Relaxed structures: R-3m PtCoO2(0001) on Pm-3n Nb3Ge(100)

15 cells of PtCoO2(0001) on 4 of Nb3Ge(100), with [5-720] along [010]; the film is strained by +3.1% and −0.8% in the plane and −0.2% along its normal. The learned potential PET-MAD placed the film on the substrate, for up to three pairs of terminations. DFT then relaxed up to 6 Å on each side of the interface, with the rest of the substrate held and the rest of the film rigid, and the same atoms of each slab alone.

The interface (30 Co, 20 Ge, 60 Nb, 60 O and 30 Pt atoms), relaxed in r2SCAN+rVV10:
200
Lattice="10.2672 0 0 0 10.2672 0 0 0 36" pbc="T T F"
Nb 3.904 0.002 6.594
Nb 9.037 0.002 6.594
Ge 2.569 2.573 6.579
Ge 7.703 2.573 6.579
Nb 1.235 5.131 6.592
Nb 3.904 5.136 6.594
Nb 6.369 5.131 6.592
Nb 9.037 5.136 6.594
Ge 2.569 7.707 6.579
Ge 7.703 7.707 6.579
Nb 1.235 10.265 6.592
Nb 6.369 10.265 6.592
Nb 0.003 2.568 7.573
Nb 5.136 2.568 7.573
Nb 0.003 7.701 7.573
Nb 5.136 7.701 7.573
Nb 2.567 1.281 9.01
Nb 7.701 1.281 9.01
Nb 2.567 3.854 9.011
Nb 7.701 3.854 9.011
Nb 2.567 6.415 9.01
Nb 7.701 6.415 9.01
Nb 2.567 8.987 9.011
Nb 7.701 8.987 9.011
Ge 0 5.132 9.076
Ge 5.134 5.132 9.076
Ge 0 10.265 9.076
Ge 5.134 10.265 9.076
Nb -0.001 2.565 10.262
Nb 5.133 2.565 10.262
Nb -0.001 7.699 10.262
Nb 5.133 7.699 10.262
Nb 1.283 0 11.566
Nb 3.85 0 11.566
Nb 6.417 0 11.566
Nb 8.984 0 11.566
Ge 2.567 2.567 11.566
Ge 7.7 2.567 11.566
Nb 1.283 5.134 11.566
Nb 3.85 5.134 11.566
Nb 6.417 5.134 11.566
Nb 8.984 5.134 11.566
Ge 2.567 7.7 11.566
Ge 7.7 7.7 11.566
Nb 5.121 2.55 12.86
Nb 10.263 2.57 12.859
Nb 0.005 7.699 12.882
Nb 5.121 7.723 12.87
Ge 10.235 0.02 14.075
Nb 2.523 1.276 14.127
Nb 7.718 1.271 14.091
Nb 2.588 3.848 14.059
Nb 7.713 3.878 14.056
Ge 0.027 5.128 14.114
Ge 5.155 5.134 14.141
Nb 2.569 6.415 14.098
Nb 7.72 6.433 14.123
Nb 7.723 8.973 14.144
Ge 5.109 0 14.172
Nb 2.505 8.971 14.189
Nb 5.173 2.543 15.54
Nb 0 2.607 15.579
Nb 10.226 7.597 15.618
Nb 5.209 7.687 15.573
Ge 7.657 2.576 16.369
Ge 2.719 2.671 16.399
Ge 2.783 7.507 16.445
Nb 9.009 5.184 16.602
Ge 7.653 7.768 16.596
Nb 6.414 0.028 16.673
Nb 9.159 0.026 16.692
Nb 3.913 5.056 16.683
Nb 6.466 5.149 16.746
Nb 1.278 5.013 16.784
Nb 3.741 0.068 16.928
Pt 1.296 8.915 17.643
Nb 1.135 1.18 17.706
Nb 5.052 2.603 18.266
Nb 5.168 7.676 18.277
Nb 9.056 3.128 18.487
Nb 9.516 7.361 18.503
Pt 2.727 6.435 18.747
Pt 7.821 0.918 18.803
Pt 2.739 3.836 19.015
Pt 5.487 0.034 19.219
Pt 5.082 5.24 19.241
Pt 7.757 5.545 19.239
Pt 0.2 5.103 19.359
Pt 3.227 1.29 19.487
Pt 7.31 8.262 19.489
Pt 3.312 8.923 19.493
Pt 9.86 9.879 19.471
Pt 0.656 2.267 19.849
Pt 6.774 3.18 19.901
Pt 1.038 7.826 20.206
O 6.238 0.546 21.601
O 0.14 4.697 21.63
O 7.665 5.376 21.616
O 4.927 6.001 21.574
O 6.991 8.114 21.585
O 4.171 8.769 21.613
O 9.081 10.136 21.626
O 3.511 1.261 21.663
O 8.322 2.624 21.652
O 5.614 3.27 21.684
O 2.857 3.968 21.652
O 2.145 6.737 21.719
O 9.759 7.425 21.701
O 0.825 1.923 21.805
O 1.492 9.453 21.77
Co 7.862 1.027 22.564
Co 5.135 1.699 22.602
Co 9.908 3.103 22.635
Co 7.189 3.778 22.633
Co 4.445 4.456 22.583
Co 1.713 5.121 22.604
Co 9.244 5.828 22.595
Co 6.504 6.501 22.552
Co 3.783 7.178 22.575
Co 8.561 8.575 22.596
Co 5.811 9.248 22.563
Co 3.085 9.922 22.636
Co 0.336 0.338 22.675
Co 2.418 2.413 22.657
Co 1.038 7.872 22.766
O 5.358 7.651 23.533
O 7.391 9.71 23.539
O 4.678 0.118 23.559
O 1.944 0.808 23.605
O 9.424 1.509 23.575
O 6.721 2.168 23.562
O 4.005 2.875 23.572
O 1.243 3.565 23.584
O 8.764 4.262 23.562
O 6.034 4.944 23.557
O 3.307 5.601 23.555
O 0.552 6.258 23.593
O 8.079 6.983 23.55
O 2.662 8.332 23.598
O 10.11 9.035 23.604
Pt 4.671 0.128 25.57
Pt 1.934 0.812 25.57
Pt 9.463 1.497 25.57
Pt 6.725 2.181 25.57
Pt 3.987 2.866 25.57
Pt 1.249 3.55 25.57
Pt 8.778 4.235 25.57
Pt 6.04 4.919 25.57
Pt 3.303 5.604 25.57
Pt 0.565 6.288 25.57
Pt 8.094 6.973 25.57
Pt 5.356 7.657 25.57
Pt 2.618 8.342 25.57
Pt 10.147 9.026 25.57
Pt 7.409 9.711 25.57
O 4.673 0.129 27.542
O 1.935 0.814 27.542
O 9.464 1.498 27.542
O 6.726 2.183 27.542
O 3.988 2.867 27.542
O 1.25 3.552 27.542
O 8.78 4.236 27.542
O 6.042 4.921 27.542
O 3.304 5.605 27.542
O 0.566 6.29 27.542
O 8.095 6.974 27.542
O 5.357 7.659 27.542
O 2.619 8.343 27.542
O 10.149 9.027 27.542
O 7.411 9.712 27.542
Co 6.257 0.6 28.528
Co 3.519 1.285 28.528
Co 0.781 1.969 28.528
Co 8.31 2.654 28.528
Co 5.572 3.338 28.528
Co 2.835 4.023 28.528
Co 0.097 4.707 28.528
Co 7.626 5.392 28.528
Co 4.888 6.076 28.528
Co 2.15 6.761 28.528
Co 9.679 7.445 28.528
Co 6.941 8.13 28.528
Co 4.204 8.814 28.528
Co 1.466 9.498 28.528
Co 8.995 10.183 28.528
O 0.317 0.381 29.386
O 7.846 1.065 29.386
O 5.108 1.75 29.386
O 2.37 2.434 29.386
O 9.9 3.119 29.386
O 7.162 3.803 29.386
O 4.424 4.488 29.386
O 1.686 5.172 29.386
O 9.215 5.856 29.386
O 6.477 6.541 29.386
O 3.739 7.226 29.386
O 1.002 7.91 29.386
O 8.531 8.594 29.386
O 5.793 9.279 29.386
O 3.055 9.963 29.386

The strained slab of R-3m PtCoO2(0001) alone (30 Co, 60 O and 30 Pt atoms), relaxed in r2SCAN+rVV10:
120
Lattice="10.2672 0 0 0 10.2672 0 0 0 23.04" pbc="T T F"
Pt 6.598 0.42 6.656
Pt 3.86 1.104 6.656
Pt 1.122 1.788 6.656
Pt 8.652 2.473 6.656
Pt 5.914 3.158 6.656
Pt 3.176 3.842 6.656
Pt 0.438 4.526 6.656
Pt 7.966 5.21 6.656
Pt 5.228 5.895 6.656
Pt 2.491 6.58 6.656
Pt 10.02 7.264 6.656
Pt 7.283 7.949 6.656
Pt 4.545 8.633 6.656
Pt 1.807 9.318 6.656
Pt 9.336 10.002 6.656
O 6.601 0.416 8.685
O 3.864 1.1 8.685
O 1.126 1.784 8.685
O 8.655 2.469 8.685
O 5.917 3.154 8.685
O 3.179 3.838 8.684
O 0.441 4.523 8.685
O 7.97 5.207 8.685
O 5.233 5.891 8.685
O 2.494 6.576 8.685
O 10.024 7.261 8.685
O 7.286 7.945 8.684
O 4.548 8.63 8.685
O 1.81 9.314 8.685
O 9.34 9.998 8.685
Co 0.657 0.199 9.637
Co 8.187 0.884 9.636
Co 5.449 1.568 9.637
Co 2.711 2.253 9.636
Co 10.24 2.937 9.637
Co 7.502 3.622 9.637
Co 4.764 4.306 9.637
Co 2.026 4.991 9.637
Co 9.556 5.675 9.637
Co 6.818 6.36 9.637
Co 4.08 7.044 9.636
Co 1.342 7.729 9.637
Co 8.871 8.413 9.637
Co 6.133 9.098 9.637
Co 3.395 9.782 9.637
O 2.243 0.667 10.595
O 9.772 1.352 10.595
O 7.034 2.036 10.595
O 4.296 2.721 10.595
O 1.558 3.405 10.595
O 9.088 4.09 10.595
O 6.35 4.774 10.595
O 3.612 5.459 10.595
O 0.874 6.143 10.595
O 8.403 6.828 10.595
O 5.665 7.512 10.595
O 2.927 8.196 10.595
O 0.189 8.881 10.595
O 7.719 9.566 10.595
O 4.981 10.25 10.595
Pt 2.244 0.667 12.596
Pt 9.774 1.351 12.596
Pt 7.036 2.036 12.596
Pt 4.298 2.72 12.596
Pt 1.56 3.405 12.596
Pt 9.089 4.089 12.596
Pt 6.351 4.774 12.596
Pt 3.613 5.458 12.596
Pt 0.875 6.143 12.596
Pt 8.405 6.827 12.596
Pt 5.667 7.512 12.596
Pt 2.929 8.196 12.596
Pt 0.191 8.881 12.596
Pt 7.72 9.565 12.596
Pt 4.982 10.25 12.596
O 2.246 0.668 14.568
O 9.775 1.353 14.568
O 7.037 2.037 14.568
O 4.299 2.722 14.568
O 1.561 3.406 14.568
O 9.091 4.091 14.568
O 6.352 4.775 14.568
O 3.615 5.46 14.568
O 0.877 6.144 14.568
O 8.406 6.829 14.568
O 5.668 7.513 14.568
O 2.93 8.198 14.568
O 0.192 8.882 14.568
O 7.721 9.567 14.568
O 4.984 10.251 14.568
Co 6.568 0.455 15.553
Co 3.83 1.139 15.553
Co 1.092 1.824 15.553
Co 8.621 2.508 15.553
Co 5.883 3.193 15.553
Co 3.145 3.877 15.553
Co 0.407 4.562 15.553
Co 7.937 5.246 15.553
Co 5.199 5.931 15.553
Co 2.461 6.615 15.553
Co 9.99 7.3 15.553
Co 7.252 7.984 15.553
Co 4.514 8.669 15.553
Co 1.776 9.353 15.553
Co 9.306 10.038 15.553
O 0.628 0.235 16.412
O 8.157 0.92 16.412
O 5.419 1.604 16.412
O 2.681 2.289 16.412
O 10.21 2.973 16.412
O 7.473 3.658 16.412
O 4.735 4.342 16.412
O 1.997 5.027 16.412
O 9.526 5.711 16.412
O 6.788 6.396 16.412
O 4.05 7.08 16.412
O 1.312 7.765 16.412
O 8.841 8.449 16.412
O 6.104 9.133 16.412
O 3.366 9.818 16.412

The interface (30 Co, 20 Ge, 60 Nb, 60 O and 30 Pt atoms), relaxed in r2SCAN+rVV10:
200
Lattice="10.2672 0 0 0 10.2672 0 0 0 38.4" pbc="T T F"
Nb 5.125 2.557 7.571
Nb 10.258 2.557 7.571
Nb 5.125 7.691 7.571
Nb 10.258 7.691 7.571
Nb 2.564 1.328 8.84
Nb 7.697 1.328 8.84
Nb 2.565 3.801 8.83
Nb 7.699 3.801 8.83
Ge 5.128 5.129 8.784
Ge 10.262 5.129 8.784
Nb 2.564 6.461 8.84
Nb 7.697 6.461 8.84
Nb 2.565 8.935 8.83
Nb 7.699 8.935 8.83
Ge 5.128 10.262 8.784
Ge 10.262 10.262 8.784
Nb 0.004 2.564 9.967
Nb 5.138 2.564 9.967
Nb 0.004 7.698 9.967
Nb 5.138 7.698 9.967
Nb 1.292 5.132 11.316
Nb 3.844 5.132 11.318
Nb 6.425 5.132 11.316
Nb 8.978 5.132 11.318
Nb 1.292 10.265 11.316
Nb 3.844 10.265 11.318
Nb 6.425 10.265 11.316
Nb 8.978 10.265 11.318
Ge 2.57 2.565 11.405
Ge 7.703 2.565 11.405
Ge 2.57 7.698 11.405
Ge 7.703 7.698 11.405
Nb 0.003 2.566 12.605
Nb 5.137 2.566 12.605
Nb 0.003 7.699 12.605
Nb 5.137 7.699 12.605
Ge 0 0 13.904
Ge 5.134 0 13.904
Nb 2.567 1.283 13.904
Nb 7.7 1.283 13.904
Nb 2.567 3.85 13.904
Nb 7.7 3.85 13.904
Ge 0 5.134 13.904
Ge 5.134 5.134 13.904
Nb 2.567 6.417 13.904
Nb 7.7 6.417 13.904
Nb 2.567 8.984 13.904
Nb 7.7 8.984 13.904
Nb 0.008 2.567 15.242
Nb 10.258 7.7 15.237
Nb 5.137 2.563 15.293
Nb 5.129 7.702 15.297
Ge 2.568 2.523 16.368
Ge 7.72 2.592 16.381
Nb 1.299 5.116 16.413
Nb 8.958 5.149 16.411
Ge 2.542 7.671 16.384
Ge 7.704 7.742 16.371
Nb 6.412 0.027 16.486
Nb 8.981 0.025 16.45
Nb 3.85 5.098 16.477
Nb 6.41 5.166 16.481
Nb 1.279 10.242 16.451
Nb 3.847 10.236 16.485
Nb 0.025 7.694 18.033
Nb 10.216 2.574 18.063
Nb 5.065 2.534 18.248
Nb 5.181 7.727 18.254
Ge 10.255 5.14 18.723
Nb 2.427 1.195 18.874
Nb 7.728 1.346 18.866
Nb 2.473 3.743 18.86
Nb 7.552 3.956 18.893
Ge 5.124 5.129 18.859
Nb 2.696 6.303 18.893
Nb 7.764 6.523 18.866
Nb 2.522 8.914 18.87
Nb 7.819 9.069 18.878
Ge 5.124 10.265 18.886
Ge 10.26 10.26 18.9
Pt 6.109 1.041 20.936
Pt 0.917 2.497 20.855
Pt 5.569 3.791 20.919
Pt 4.685 6.459 20.92
Pt 9.344 7.752 20.85
Pt 4.15 9.2 20.934
Pt 8.869 0.179 21.004
Pt 3.606 2 20.959
Pt 8.546 2.875 20.974
Pt 1.717 7.376 20.981
Pt 6.654 8.245 20.964
Pt 1.393 10.072 21.006
Pt 2.672 4.731 21.124
Pt 10.263 5.127 21.067
Pt 7.584 5.516 21.124
O 8.896 0.312 23.103
O 6.168 1.012 23.075
O 3.429 1.724 23.091
O 0.704 2.394 23.086
O 8.239 3.047 23.113
O 5.486 3.756 23.079
O 4.776 6.489 23.076
O 2.027 7.186 23.114
O 9.557 7.845 23.085
O 6.826 8.523 23.093
O 4.091 9.228 23.069
O 1.368 9.929 23.101
O 2.737 4.447 23.193
O 0 5.124 23.16
O 7.535 5.803 23.192
Co 2.955 0.12 24.039
Co 0.219 0.803 24.049
Co 5.015 2.167 24.043
Co 3.627 7.649 24.038
Co 8.42 9.002 24.047
Co 5.686 9.693 24.034
Co 7.747 1.472 24.051
Co 2.274 2.85 24.072
Co 9.81 3.529 24.07
Co 7.069 4.207 24.071
Co 4.329 4.906 24.066
Co 1.582 5.598 24.095
Co 9.112 6.278 24.088
Co 6.366 6.959 24.068
Co 0.887 8.336 24.051
O 4.541 0.582 24.998
O 1.804 1.261 25.008
O 9.33 1.939 25.011
O 6.595 2.619 25.006
O 3.871 3.315 25.018
O 1.12 3.999 25.029
O 8.651 4.674 25.029
O 5.913 5.367 25.015
O 3.181 6.071 25.018
O 0.429 6.764 25.02
O 7.948 7.434 25.02
O 5.207 8.119 25.002
O 2.483 8.805 25.004
O 10.003 9.484 25.007
O 7.266 10.156 25.004
Pt 4.54 0.581 27.013
Pt 1.802 1.265 27.013
Pt 9.331 1.95 27.013
Pt 6.593 2.634 27.013
Pt 3.855 3.319 27.013
Pt 1.117 4.003 27.013
Pt 8.647 4.688 27.013
Pt 5.909 5.372 27.013
Pt 3.171 6.057 27.013
Pt 0.433 6.741 27.013
Pt 7.962 7.425 27.013
Pt 5.224 8.11 27.013
Pt 2.486 8.794 27.013
Pt 10.016 9.479 27.013
Pt 7.278 10.163 27.013
O 4.541 0.582 28.985
O 1.803 1.267 28.985
O 9.333 1.951 28.985
O 6.595 2.635 28.985
O 3.857 3.32 28.985
O 1.119 4.005 28.985
O 8.648 4.689 28.985
O 5.91 5.373 28.985
O 3.172 6.058 28.985
O 0.434 6.742 28.985
O 7.964 7.427 28.985
O 5.226 8.111 28.985
O 2.488 8.796 28.985
O 10.017 9.48 28.985
O 7.279 10.165 28.985
Co 8.863 0.369 29.971
Co 6.125 1.053 29.971
Co 3.387 1.738 29.971
Co 0.649 2.422 29.971
Co 8.179 3.107 29.971
Co 5.441 3.791 29.971
Co 2.703 4.476 29.971
Co 10.232 5.16 29.971
Co 7.494 5.844 29.971
Co 4.756 6.529 29.971
Co 2.018 7.213 29.971
Co 9.548 7.898 29.971
Co 6.81 8.582 29.971
Co 4.072 9.267 29.971
Co 1.334 9.951 29.971
O 2.923 0.149 30.829
O 0.185 0.834 30.829
O 7.715 1.518 30.829
O 4.977 2.203 30.829
O 2.239 2.887 30.829
O 9.768 3.571 30.829
O 7.03 4.256 30.829
O 4.292 4.94 30.829
O 1.554 5.625 30.829
O 9.084 6.309 30.829
O 6.346 6.994 30.829
O 3.608 7.678 30.829
O 0.87 8.363 30.829
O 8.399 9.047 30.829
O 5.661 9.732 30.829
